Relaxed structures from a DFT study of Cl substituting for Cu at the Σ5 (310)[001] symmetric tilt grain boundary in θ-CuAl2

They can include metastable forms and reference structures, such as a clean host or a free molecule. Learned potentials proposed many of the starting structures, and made any amorphous part.

A periodic cell (Al112ClCu55), relaxed in r2SCAN with the first 28 atoms held:
168
Lattice="9.5995 0 0 -2.3999 9.4891 0 0 0 26.7024" pbc="T T T"
Cu 1.197 1.057 0
Cu 3.603 1.057 0
Cu 5.996 1.057 0
Cu 8.403 1.057 0
Al 0 3.394 0
Al 4.8 3.394 0
Al 2.4 5.23 0
Al 7.2 5.23 0
Al 0 6.384 0
Al 4.8 6.384 0
Al 2.4 8.301 0
Al 7.2 8.301 0
Al 0 8.804 1.514
Al 4.8 8.804 1.514
Al 2.4 2.554 1.641
Al 7.2 2.554 1.641
Cu -1.173 4.744 1.987
Cu 1.174 4.744 1.987
Cu 3.627 4.744 1.987
Cu 5.973 4.744 1.987
Cu -1.173 4.744 24.716
Cu 1.174 4.744 24.716
Cu 3.627 4.744 24.716
Cu 5.973 4.744 24.716
Al 2.4 2.554 25.062
Al 7.2 2.554 25.062
Al 0 8.804 25.188
Al 4.8 8.804 25.188
Al 0.004 0.723 2.239
Al 4.802 0.724 2.241
Al 2.404 6.945 2.267
Al 7.204 6.941 2.272
Al -0.008 3.106 3.5
Al 4.803 3.11 3.512
Al 0.003 6.301 3.607
Al 4.803 6.297 3.614
Cu -1.192 8.557 3.782
Cu 1.199 8.558 3.782
Cu 3.608 8.553 3.783
Cu 6.001 8.553 3.777
Al 2.41 1.297 4.062
Al 7.207 1.296 4.063
Al 2.399 4.485 4.207
Al 7.203 4.487 4.208
Al 0.003 0.586 5.445
Al 2.392 6.926 5.362
Al 7.198 6.923 5.362
Al 4.804 0.577 5.456
Cu 1.198 2.81 5.697
Cu 3.606 2.813 5.732
Cu 6.006 2.807 5.719
Cu 8.399 2.823 5.727
Al -0.024 5.074 5.97
Al 4.812 5.059 5.985
Al -0.002 8.268 6.038
Al 4.804 8.257 6.029
Al 2.384 4.464 7.205
Al 2.414 1.17 7.272
Al 7.216 1.16 7.258
Al 7.182 4.396 7.335
Cu -1.207 6.637 7.607
Cu 1.189 6.647 7.6
Cu 3.602 6.633 7.594
Cu 5.996 6.629 7.59
Al -0.003 2.528 7.939
Al 2.398 8.861 7.876
Al 7.216 8.863 7.863
Al 4.825 2.539 7.972
Al 0.011 4.961 9.119
Al 4.777 4.972 9.182
Al 4.81 8.136 9.225
Al 0.012 8.146 9.259
Cu 1.22 0.906 9.54
Cu 6.039 0.859 9.497
Cu 8.41 0.886 9.523
Al 2.334 3.19 9.492
Cu 3.624 0.939 9.554
Al 7.251 3.186 9.688
Al 2.424 6.298 9.798
Al 7.186 6.314 9.821
Al -0.035 2.508 11.016
Al 5.013 2.462 11.043
Al 2.475 8.721 11.084
Al 7.125 8.686 11.063
Cu 1.256 4.791 11.331
Cu 5.991 4.71 11.354
Cu 8.379 4.723 11.383
Al 2.388 0.306 11.661
Al 0.028 6.895 11.7
Al 4.764 6.912 11.65
Al 7.229 0.699 11.831
Cl 2.896 3.243 12.216
Al 6.925 3.179 13.325
Al 4.609 4.749 13.258
Al 7.2 6.095 13.327
Cu -1.23 8.369 13.34
Cu 5.997 8.454 13.341
Al 4.858 1.108 13.376
Al 0.063 1.178 13.363
Al -0.029 4.048 13.361
Cu 1.208 8.421 13.361
Cu 3.618 8.417 13.353
Al 2.283 6.199 13.492
Al 2.3 2.849 14.431
Al 7.203 0.728 14.858
Al 2.392 0.359 14.994
Al -0.074 6.94 15.049
Al 4.822 7.019 15.079
Cu 8.296 4.747 15.314
Cu 5.952 4.768 15.3
Cu 1.134 4.787 15.379
Cu 3.524 4.795 15.411
Al 4.776 2.568 15.605
Al 2.427 8.737 15.624
Al 7.131 8.758 15.623
Al -0.128 2.57 15.725
Al 2.339 6.399 16.914
Al 7.141 6.372 16.886
Al 7.109 3.231 16.99
Cu 5.947 0.959 17.142
Al 2.34 3.234 17.137
Cu 1.153 0.938 17.163
Cu 3.555 0.942 17.185
Cu 8.33 0.939 17.17
Al -0.036 8.191 17.463
Al 4.744 8.219 17.497
Al -0.073 5.009 17.595
Al 4.751 5.021 17.591
Al -0.051 2.561 18.76
Al 4.762 2.573 18.752
Al 2.347 8.91 18.839
Al 7.146 8.9 18.831
Cu -1.248 6.672 19.101
Cu 1.149 6.668 19.12
Cu 3.554 6.683 19.118
Cu 5.953 6.666 19.109
Al 2.361 1.202 19.436
Al 7.148 1.212 19.422
Al 7.158 4.423 19.37
Al 2.362 4.465 19.451
Al -0.051 5.088 20.723
Al 4.772 5.091 20.72
Al -0.029 8.297 20.668
Al 4.774 8.31 20.662
Cu 1.17 2.839 20.988
Cu 3.571 2.839 20.987
Cu 5.972 2.847 20.983
Cu 8.367 2.839 20.978
Al -0.022 0.602 21.248
Al 4.779 0.608 21.253
Al 2.369 6.946 21.345
Al 7.166 6.939 21.339
Al 2.387 4.503 22.5
Al 7.19 4.503 22.498
Al 2.376 1.309 22.633
Al 7.179 1.312 22.629
Cu -1.209 8.564 22.919
Cu 1.185 8.572 22.927
Cu 3.592 8.567 22.916
Cu 5.983 8.571 22.924
Al -0.005 6.31 23.098
Al 4.798 6.313 23.099
Al -0.018 3.118 23.194
Al 4.787 3.119 23.195
Al 7.193 6.947 24.433
Al 2.394 6.95 24.436
Al -0.002 0.733 24.462
Al 4.799 0.73 24.464

A periodic cell (Al112ClCu55), relaxed in r2SCAN with the first 28 atoms held:
168
Lattice="9.5995 0 0 -2.3999 9.4891 0 0 0 26.7024" pbc="T T T"
Cu 1.197 1.057 0
Cu 3.603 1.057 0
Cu 5.996 1.057 0
Cu 8.403 1.057 0
Al 0 3.394 0
Al 4.8 3.394 0
Al 2.4 5.23 0
Al 7.2 5.23 0
Al 0 6.384 0
Al 4.8 6.384 0
Al 2.4 8.301 0
Al 7.2 8.301 0
Al 0 8.804 1.514
Al 4.8 8.804 1.514
Al 2.4 2.554 1.641
Al 7.2 2.554 1.641
Cu -1.173 4.744 1.987
Cu 1.174 4.744 1.987
Cu 3.627 4.744 1.987
Cu 5.973 4.744 1.987
Cu -1.173 4.744 24.716
Cu 1.174 4.744 24.716
Cu 3.627 4.744 24.716
Cu 5.973 4.744 24.716
Al 2.4 2.554 25.062
Al 7.2 2.554 25.062
Al 0 8.804 25.188
Al 4.8 8.804 25.188
Al 0 0.725 2.237
Al 4.799 0.73 2.239
Al 2.398 6.947 2.269
Al 7.198 6.947 2.271
Al -0.004 3.114 3.5
Al 4.796 3.119 3.505
Al 0 6.307 3.609
Al 4.796 6.309 3.608
Cu -1.199 8.563 3.784
Cu 1.192 8.566 3.78
Cu 3.6 8.565 3.779
Cu 5.992 8.565 3.783
Al 2.402 1.308 4.068
Al 7.198 1.311 4.064
Al 2.397 4.509 4.205
Al 7.196 4.507 4.208
Al -0.004 0.609 5.444
Al 4.791 0.605 5.441
Al 2.38 6.937 5.368
Al 7.182 6.941 5.37
Cu 1.196 2.848 5.709
Cu 3.589 2.839 5.716
Cu 5.99 2.841 5.71
Cu 8.391 2.84 5.704
Al -0.015 5.089 5.99
Al 4.779 5.086 5.992
Al -0.014 8.287 6.035
Al 4.784 8.285 6.033
Al 2.372 1.204 7.255
Al 7.175 1.21 7.255
Al 2.385 4.425 7.329
Al 7.178 4.423 7.312
Cu -1.233 6.67 7.601
Cu 1.17 6.665 7.606
Cu 3.575 6.669 7.601
Cu 5.974 6.668 7.613
Al 2.359 8.893 7.848
Al 4.78 2.541 7.936
Al -0.021 2.579 7.923
Al 7.168 8.906 7.859
Al -0.035 5.002 9.107
Al 4.729 4.987 9.091
Al -0.033 8.195 9.243
Al 4.781 8.21 9.238
Cu 3.553 0.93 9.512
Cu 5.956 0.897 9.516
Cu 1.176 0.974 9.488
Cu 8.347 0.95 9.489
Al 2.367 3.203 9.713
Al 7.149 3.169 9.674
Al 2.326 6.33 9.813
Al 7.155 6.421 9.848
Al -0.047 2.518 10.992
Al 4.756 2.466 11.024
Al 7.22 8.892 11.006
Al 2.256 8.725 11.081
Cu 5.924 4.7 11.227
Cu 8.351 4.735 11.251
Cu 1.17 4.713 11.41
Cu 3.52 4.673 11.411
Al 4.493 6.928 11.555
Al -0.087 6.932 11.666
Al 7.099 0.493 11.769
Al 2.33 0.768 11.822
Al -0.158 3.881 13.319
Al 4.872 3.923 13.317
Al 7.217 5.218 13.291
Al 2.318 6.074 13.348
Cu 1.044 8.39 13.348
Cu 3.455 8.363 13.343
Cu -1.316 8.589 13.347
Al 4.756 1.099 13.364
Al 9.295 1.112 13.367
Al 2.355 3.139 13.373
Cl 6.297 7.221 13.36
Al 7.133 2.671 14.211
Al 2.336 0.741 14.892
Al 7.14 0.196 15.042
Al -0.097 6.906 15.018
Al 4.469 6.868 15.147
Cu 3.514 4.628 15.263
Cu 1.157 4.68 15.262
Cu 5.925 4.636 15.438
Cu 8.334 4.686 15.395
Al 2.225 8.684 15.628
Al 4.723 2.437 15.705
Al -0.008 2.49 15.723
Al 7.261 8.833 15.725
Al 7.153 6.359 16.849
Al 2.317 6.282 16.875
Al 2.361 3.183 16.999
Al 7.146 3.121 17.072
Cu 5.961 0.834 17.211
Cu 1.19 0.938 17.229
Cu 3.561 0.891 17.212
Cu 8.364 0.903 17.247
Al -0.024 8.15 17.455
Al 4.798 8.15 17.479
Al 4.727 4.943 17.595
Al -0.041 4.965 17.572
Al -0.012 2.549 18.784
Al 4.786 2.506 18.773
Al 2.36 8.845 18.872
Al 7.183 8.856 18.857
Cu -1.227 6.626 19.093
Cu 1.174 6.621 19.093
Cu 3.576 6.622 19.097
Cu 5.975 6.619 19.091
Al 2.381 4.391 19.38
Al 7.183 4.398 19.4
Al 2.377 1.173 19.464
Al 7.177 1.171 19.468
Al -0.016 5.062 20.716
Al 4.775 5.057 20.719
Al 4.787 8.246 20.671
Al -0.011 8.251 20.663
Cu 1.194 2.822 21
Cu 3.588 2.814 20.993
Cu 5.99 2.818 20.992
Cu 8.391 2.816 21
Al -0.001 0.585 21.26
Al 4.792 0.582 21.264
Al 2.381 6.913 21.335
Al 7.187 6.918 21.331
Al 2.396 4.489 22.499
Al 7.197 4.49 22.495
Al 2.396 1.29 22.643
Al 7.194 1.29 22.643
Cu -1.197 8.547 22.919
Cu 3.602 8.548 22.921
Cu 5.995 8.549 22.921
Cu 1.193 8.55 22.926
Al 0.004 6.295 23.089
Al 4.799 6.296 23.09
Al -0.005 3.11 23.205
Al 4.796 3.112 23.201
Al 2.397 6.942 24.437
Al 7.199 6.942 24.435
Al 0.001 0.714 24.462
Al 4.802 0.716 24.461

A periodic cell (Al112ClCu55), relaxed in r2SCAN with the first 28 atoms held:
168
Lattice="9.5995 0 0 -2.3999 9.4891 0 0 0 26.7024" pbc="T T T"
Cu 1.197 1.057 0
Cu 3.603 1.057 0
Cu 5.996 1.057 0
Cu 8.403 1.057 0
Al 0 3.394 0
Al 4.8 3.394 0
Al 2.4 5.23 0
Al 7.2 5.23 0
Al 0 6.384 0
Al 4.8 6.384 0
Al 2.4 8.301 0
Al 7.2 8.301 0
Al 0 8.804 1.514
Al 4.8 8.804 1.514
Al 2.4 2.554 1.641
Al 7.2 2.554 1.641
Cu -1.173 4.744 1.987
Cu 1.174 4.744 1.987
Cu 3.627 4.744 1.987
Cu 5.973 4.744 1.987
Cu -1.173 4.744 24.716
Cu 1.174 4.744 24.716
Cu 3.627 4.744 24.716
Cu 5.973 4.744 24.716
Al 2.4 2.554 25.062
Al 7.2 2.554 25.062
Al 0 8.804 25.188
Al 4.8 8.804 25.188
Al -0.002 0.732 2.238
Al 4.796 0.744 2.24
Al 2.395 6.949 2.266
Al 7.188 6.948 2.267
Al -0.017 3.115 3.506
Al 4.792 3.122 3.523
Al -0.012 6.316 3.59
Al 4.793 6.308 3.613
Cu -1.211 8.565 3.776
Cu 1.182 8.579 3.767
Cu 3.591 8.571 3.776
Cu 5.982 8.572 3.777
Al 2.391 1.312 4.069
Al 7.183 1.315 4.07
Al 2.39 4.494 4.21
Al 7.191 4.494 4.212
Al 2.375 6.947 5.326
Al -0.016 0.597 5.449
Al 4.785 0.603 5.449
Al 7.157 6.941 5.355
Cu 1.177 2.827 5.702
Cu 3.582 2.835 5.739
Cu 5.984 2.835 5.741
Cu 8.377 2.827 5.737
Al -0.054 5.074 5.954
Al 4.781 5.079 5.992
Al -0.039 8.317 6.012
Al 4.779 8.303 6.035
Al 2.39 1.22 7.299
Al 7.181 1.201 7.304
Al 2.352 4.448 7.277
Al 7.157 4.412 7.362
Cu 1.141 6.692 7.489
Cu -1.248 6.668 7.571
Cu 3.571 6.658 7.569
Cu 5.963 6.664 7.603
Al 2.383 8.911 7.865
Al 7.158 8.896 7.864
Al -0.013 2.542 7.954
Al 4.793 2.574 7.984
Al -0.038 4.996 9.03
Al 4.772 5.029 9.196
Al -0.042 8.203 9.194
Al 4.732 8.171 9.248
Cu 1.183 0.903 9.528
Cu 3.583 0.927 9.57
Cu 5.995 0.928 9.565
Cu 8.381 0.92 9.567
Al 2.383 3.169 9.629
Al 7.23 3.198 9.745
Al 2.267 6.478 9.652
Al 7.19 6.353 9.821
Al 4.794 2.59 10.986
Al 0.035 2.524 11.07
Cu 1.193 4.743 11.136
Al 2.394 8.766 11.117
Al 7.228 8.77 11.089
Cu 6.038 4.713 11.402
Cu -1.191 4.757 11.379
Al 5.032 7.03 11.617
Al -0.054 6.994 11.652
Al 7.193 0.73 11.854
Al 2.378 0.753 11.851
Cl 3.069 5.485 12.196
Al 4.719 3.959 13.318
Al 0.117 4.193 13.319
Al 7.156 6.078 13.347
Cu 1.178 8.462 13.341
Al 0.019 1.196 13.381
Al 4.755 1.198 13.37
Al 7.28 3.14 13.358
Cu -1.234 8.421 13.351
Cu 3.618 8.521 13.388
Cu 5.996 8.459 13.368
Al 2.35 2.87 14.009
Al 2.364 6.485 14.147
Al 7.207 0.71 14.906
Al 2.383 0.452 15.015
Al -0.154 6.923 15.024
Al 4.884 6.958 15.065
Cu 5.995 4.71 15.287
Cu 8.341 4.693 15.295
Cu 1.187 4.728 15.401
Cu 3.594 4.706 15.41
Al 7.151 8.741 15.642
Al -0.036 2.517 15.682
Al 4.784 2.5 15.701
Al 2.426 8.793 15.665
Al 7.181 6.328 16.877
Al 2.395 6.364 16.936
Al 2.38 3.141 17.028
Al 7.176 3.189 16.986
Cu 1.182 0.89 17.213
Cu 3.585 0.886 17.229
Cu 5.999 0.924 17.195
Cu 8.382 0.916 17.19
Al -0.019 8.15 17.47
Al 4.792 8.176 17.475
Al -0.038 4.975 17.589
Al 4.805 4.972 17.596
Al -0.012 2.539 18.762
Al 4.796 2.54 18.771
Al 2.391 8.867 18.866
Al 7.184 8.862 18.852
Cu -1.211 6.633 19.112
Cu 1.186 6.629 19.119
Cu 3.594 6.639 19.12
Cu 5.991 6.636 19.105
Al 7.195 1.184 19.447
Al 2.396 4.399 19.384
Al 7.195 4.395 19.373
Al 2.389 1.174 19.457
Al -0.014 5.06 20.724
Al 4.795 5.062 20.717
Al -0.007 8.26 20.675
Al 4.798 8.274 20.669
Cu 1.198 2.821 20.991
Cu 3.595 2.818 20.991
Cu 5.999 2.826 20.994
Cu 8.397 2.82 20.987
Al -0.002 0.584 21.256
Al 4.804 0.591 21.261
Al 2.397 6.928 21.346
Al 7.191 6.923 21.34
Al 2.401 4.489 22.498
Al 7.202 4.49 22.497
Al 2.399 1.293 22.639
Al 7.202 1.297 22.638
Cu -1.194 8.553 22.925
Cu 1.198 8.554 22.928
Cu 3.607 8.556 22.925
Cu 5.998 8.555 22.926
Al 0.002 6.301 23.094
Al 4.803 6.301 23.091
Al -0.002 3.112 23.199
Al 4.8 3.112 23.201
Al 2.403 6.942 24.435
Al 7.202 6.943 24.436
Al 0.003 0.723 24.463
Al 4.802 0.72 24.463

A slab (Al112ClCu55), relaxed in r2SCAN with the first 28 atoms held:
168
Lattice="9.5995 0 0 -2.3999 9.4891 0 0 0 38.23" pbc="T T F"
Cu -1.171 4.779 16.171
Cu 1.175 4.779 16.171
Cu 3.628 4.779 16.171
Cu 5.974 4.779 16.171
Al 2.402 2.585 16.505
Al 7.201 2.585 16.505
Al 0.002 8.845 16.641
Al 4.801 8.845 16.641
Al 0.002 6.408 18.136
Al 4.801 6.408 18.136
Cu 1.198 1.093 18.152
Cu 3.605 1.093 18.152
Cu 5.998 1.093 18.152
Cu 8.405 1.093 18.152
Al 0.002 3.423 18.158
Al 4.801 3.423 18.158
Al 2.402 5.254 18.166
Al 7.201 5.254 18.166
Al 2.402 8.339 18.163
Al 7.201 8.339 18.163
Al 0.002 8.835 19.67
Al 4.801 8.835 19.67
Al 2.402 2.576 19.808
Al 7.201 2.576 19.808
Cu -1.171 4.767 20.154
Cu 1.176 4.767 20.154
Cu 3.628 4.767 20.154
Cu 5.975 4.767 20.154
Cl 3.515 1.844 5.027
Al 2.538 0.286 6.452
Al 4.83 9.419 6.519
Al -0.02 7.018 6.582
Al 4.519 6.744 6.694
Cu 1.156 4.822 6.843
Cu 5.87 4.751 6.843
Cu 8.351 4.82 6.787
Al 4.693 2.606 7.033
Al 7.339 8.844 7.036
Al 2.387 8.62 7.231
Al 0.003 2.718 7.25
Al 7.125 3.191 8.265
Al 7.16 6.427 8.253
Al 2.426 3.291 8.383
Al 2.354 6.249 8.416
Cu 6.009 0.945 8.537
Cu 1.234 1.005 8.579
Cu 3.618 0.999 8.614
Cu 8.409 0.983 8.579
Al 4.76 5.048 9.024
Al -0.06 5.082 9.044
Al -0.002 8.243 8.992
Al 4.819 8.233 8.997
Al 0.022 2.611 10.15
Al 4.825 2.579 10.158
Al 7.211 8.944 10.245
Al 2.407 8.921 10.261
Cu -1.218 6.694 10.567
Cu 1.189 6.691 10.608
Cu 3.601 6.698 10.594
Cu 6.009 6.7 10.553
Al 7.19 4.429 10.724
Al 7.218 1.219 10.829
Al 2.409 4.458 10.801
Al 2.418 1.241 10.851
Al 4.814 5.111 12.141
Al 0.001 8.339 12.112
Al 4.809 8.333 12.118
Al -0.018 5.118 12.165
Cu 1.208 2.875 12.401
Cu 3.608 2.875 12.413
Cu 6.014 2.869 12.387
Cu 8.407 2.869 12.384
Al 0.007 0.628 12.679
Al 4.806 0.631 12.675
Al 2.401 6.978 12.805
Al 7.205 6.975 12.786
Al 2.401 4.53 13.947
Al 7.202 4.526 13.937
Al 7.208 1.349 14.064
Al 2.404 1.35 14.071
Cu -1.194 8.6 14.364
Cu 1.201 8.608 14.371
Cu 3.607 8.609 14.369
Cu 6.001 8.598 14.373
Al 0.003 6.34 14.549
Al 4.8 6.338 14.537
Al 0.005 3.154 14.624
Al 4.81 3.154 14.626
Al -0.001 0.768 15.908
Al 4.8 0.773 15.911
Al 2.401 6.986 15.891
Al 7.201 6.984 15.897
Al 0.001 0.748 20.407
Al 4.8 0.75 20.407
Al 2.401 6.971 20.435
Al 7.201 6.973 20.435
Al 0.005 3.14 21.677
Al 4.803 3.14 21.677
Al 0.002 6.321 21.792
Al 4.801 6.32 21.793
Cu -1.193 8.582 21.956
Cu 1.199 8.582 21.956
Cu 3.606 8.582 21.954
Cu 5.999 8.581 21.957
Al 2.404 1.328 22.243
Al 7.204 1.327 22.244
Al 2.401 4.531 22.381
Al 7.2 4.531 22.381
Al 0.005 0.618 23.631
Al 4.804 0.617 23.631
Al 2.408 6.955 23.564
Al 7.208 6.956 23.563
Cu 1.207 2.861 23.894
Cu 3.603 2.863 23.893
Cu 6.006 2.86 23.893
Cu 8.404 2.864 23.892
Al 0.007 5.109 24.183
Al 4.805 5.108 24.184
Al 0.004 8.299 24.217
Al 4.803 8.299 24.217
Al 2.41 1.221 25.433
Al 7.21 1.221 25.433
Al 2.408 4.426 25.535
Al 7.207 4.426 25.534
Cu -1.19 6.676 25.812
Cu 1.208 6.676 25.809
Cu 3.61 6.676 25.812
Cu 6.008 6.676 25.808
Al 0.008 2.605 26.123
Al 4.808 2.604 26.123
Al 2.409 8.915 26.051
Al 7.209 8.915 26.051
Al 0.011 5.015 27.338
Al 4.81 5.014 27.337
Al 0.013 8.231 27.451
Al 4.812 8.231 27.45
Cu 1.216 0.979 27.672
Cu 3.607 0.979 27.67
Cu 6.015 0.979 27.671
Cu 8.406 0.979 27.67
Al 2.408 3.213 27.943
Al 7.208 3.213 27.943
Al 2.407 6.378 28.046
Al 7.207 6.378 28.047
Al 0.007 2.528 29.245
Al 4.808 2.529 29.245
Al 2.413 8.838 29.19
Al 7.213 8.839 29.19
Cu -1.187 4.75 29.588
Cu 1.204 4.749 29.587
Cu 6.004 4.749 29.585
Cu 3.613 4.75 29.588
Al 2.41 0.632 29.932
Al 7.21 0.633 29.932
Al 0.007 6.984 29.865
Al 4.807 6.984 29.864
Al 2.407 6.388 31.031
Al 7.206 6.387 31.031
Al 2.414 3.053 31.088
Al 7.213 3.054 31.089
Cu -1.202 8.521 31.42
Cu 1.219 8.52 31.419
Cu 3.597 8.522 31.419
Cu 6.019 8.52 31.419
Al 0.005 1.198 31.63
Al 4.804 1.199 31.63
Al 0.015 3.916 31.703
Al 4.814 3.917 31.703

A slab (Al112ClCu55), relaxed in r2SCAN with the first 28 atoms held:
168
Lattice="9.5995 0 0 -2.3999 9.4891 0 0 0 38.23" pbc="T T F"
Cu -1.171 4.779 16.171
Cu 1.175 4.779 16.171
Cu 3.628 4.779 16.171
Cu 5.974 4.779 16.171
Al 2.402 2.585 16.505
Al 7.201 2.585 16.505
Al 0.002 8.845 16.641
Al 4.801 8.845 16.641
Al 0.002 6.408 18.136
Al 4.801 6.408 18.136
Cu 1.198 1.093 18.152
Cu 3.605 1.093 18.152
Cu 5.998 1.093 18.152
Cu 8.405 1.093 18.152
Al 0.002 3.423 18.158
Al 4.801 3.423 18.158
Al 2.402 5.254 18.166
Al 7.201 5.254 18.166
Al 2.402 8.339 18.163
Al 7.201 8.339 18.163
Al 0.002 8.835 19.67
Al 4.801 8.835 19.67
Al 2.402 2.576 19.808
Al 7.201 2.576 19.808
Cu -1.171 4.767 20.154
Cu 1.176 4.767 20.154
Cu 3.628 4.767 20.154
Cu 5.975 4.767 20.154
Al 2.417 0.096 6.524
Al 7.202 0.124 6.535
Al 0.019 6.899 6.608
Al 4.821 6.9 6.647
Cu 1.186 4.737 6.834
Cu 8.39 4.75 6.777
Cu 5.924 4.762 6.806
Al 0.012 2.622 7.195
Al 4.779 2.684 7.247
Al 2.421 8.695 7.164
Al 7.202 8.759 7.152
Al 7.193 3.222 8.339
Al 2.409 6.267 8.319
Al 7.197 6.333 8.293
Al 2.4 3.245 8.368
Cu 1.207 0.962 8.633
Cu 3.597 0.98 8.602
Cu 6.006 0.96 8.627
Cu 8.4 0.998 8.633
Al -0.009 5.061 9.037
Al 4.774 5.065 8.978
Al 0.001 8.236 8.981
Al 4.817 8.262 9.009
Al 0.013 2.609 10.168
Al 4.806 2.598 10.156
Al 2.404 8.918 10.271
Al 7.205 8.928 10.282
Cu 6.008 6.689 10.549
Cu -1.203 6.697 10.565
Cu 1.203 6.698 10.562
Cu 3.604 6.686 10.554
Al 7.213 4.447 10.753
Al 2.397 4.458 10.781
Al 2.405 1.229 10.87
Al 7.213 1.219 10.877
Al 4.806 5.12 12.138
Al 0.006 8.325 12.118
Al 4.807 8.316 12.118
Al -0.002 5.126 12.155
Cu 1.205 2.881 12.41
Cu 3.605 2.879 12.393
Cu 6.008 2.879 12.387
Cu 8.405 2.88 12.406
Al 0.005 0.636 12.695
Al 4.805 0.63 12.679
Al 2.404 6.975 12.783
Al 7.207 6.976 12.784
Al 2.399 4.535 13.942
Al 7.2 4.534 13.943
Al 2.408 1.35 14.064
Al 7.202 1.349 14.066
Cu -1.193 8.601 14.371
Cu 1.201 8.602 14.369
Cu 3.606 8.601 14.368
Cu 6 8.598 14.371
Al 0.002 6.34 14.545
Al 4.8 6.337 14.535
Al 0.002 3.152 14.633
Al 4.804 3.156 14.621
Al -0.003 0.769 15.911
Al 4.8 0.773 15.907
Al 2.402 6.985 15.895
Al 7.199 6.982 15.895
Al 0.001 0.749 20.408
Al 4.802 0.751 20.407
Al 2.403 6.972 20.434
Al 7.202 6.973 20.436
Al 0.006 3.14 21.677
Al 4.805 3.143 21.681
Al 0.003 6.321 21.791
Al 4.801 6.321 21.79
Cu -1.192 8.583 21.958
Cu 1.2 8.581 21.953
Cu 3.608 8.582 21.953
Cu 6 8.582 21.961
Al 2.405 1.33 22.246
Al 7.205 1.331 22.246
Al 2.403 4.535 22.382
Al 7.201 4.535 22.381
Al 0.007 0.623 23.63
Al 4.806 0.621 23.618
Al 2.41 6.957 23.568
Al 7.209 6.954 23.568
Cu 1.209 2.867 23.893
Cu 3.606 2.869 23.898
Cu 6.008 2.868 23.899
Cu 8.405 2.87 23.891
Al 0.008 5.111 24.186
Al 4.807 5.113 24.183
Al 0.008 8.293 24.216
Al 4.804 8.295 24.218
Al 2.41 1.222 25.419
Al 7.212 1.223 25.419
Al 2.408 4.425 25.55
Al 7.209 4.428 25.549
Cu -1.19 6.676 25.815
Cu 1.211 6.671 25.811
Cu 3.613 6.669 25.818
Cu 6.008 6.674 25.813
Al 2.412 8.91 26.03
Al 0.008 2.626 26.122
Al 4.81 2.631 26.133
Al 7.207 8.918 26.053
Al 0.011 5.025 27.356
Al 4.811 5.032 27.386
Al 0.014 8.24 27.438
Al 4.815 8.236 27.447
Cu 3.609 0.982 27.629
Cu 6.015 0.981 27.631
Cu 1.219 1.001 27.656
Cu 8.405 1 27.657
Al 2.419 3.231 27.976
Al 7.197 3.227 27.975
Al 2.408 6.385 28.056
Al 7.207 6.378 28.051
Al 0.008 2.541 29.242
Al 4.806 2.529 29.237
Al 2.413 8.867 29.169
Al 7.217 8.863 29.166
Cu -1.187 4.764 29.614
Cu 1.204 4.769 29.62
Cu 3.618 4.774 29.661
Cu 5.998 4.769 29.655
Al 2.435 0.675 29.893
Al 7.189 0.681 29.893
Al 0.013 7.021 29.856
Al 4.803 7.022 29.865
Al 2.403 6.477 31.002
Al 7.214 6.464 30.997
Al 2.461 3.047 31.097
Al 7.16 3.049 31.102
Cu -1.192 8.574 31.394
Cu 1.225 8.601 31.411
Cu 3.595 8.608 31.408
Cu 6.017 8.582 31.388
Al 0.02 1.226 31.627
Al 4.805 1.32 31.661
Al 0.012 3.888 31.704
Al 4.811 4.075 31.851
Cl 4.798 5.305 33.612
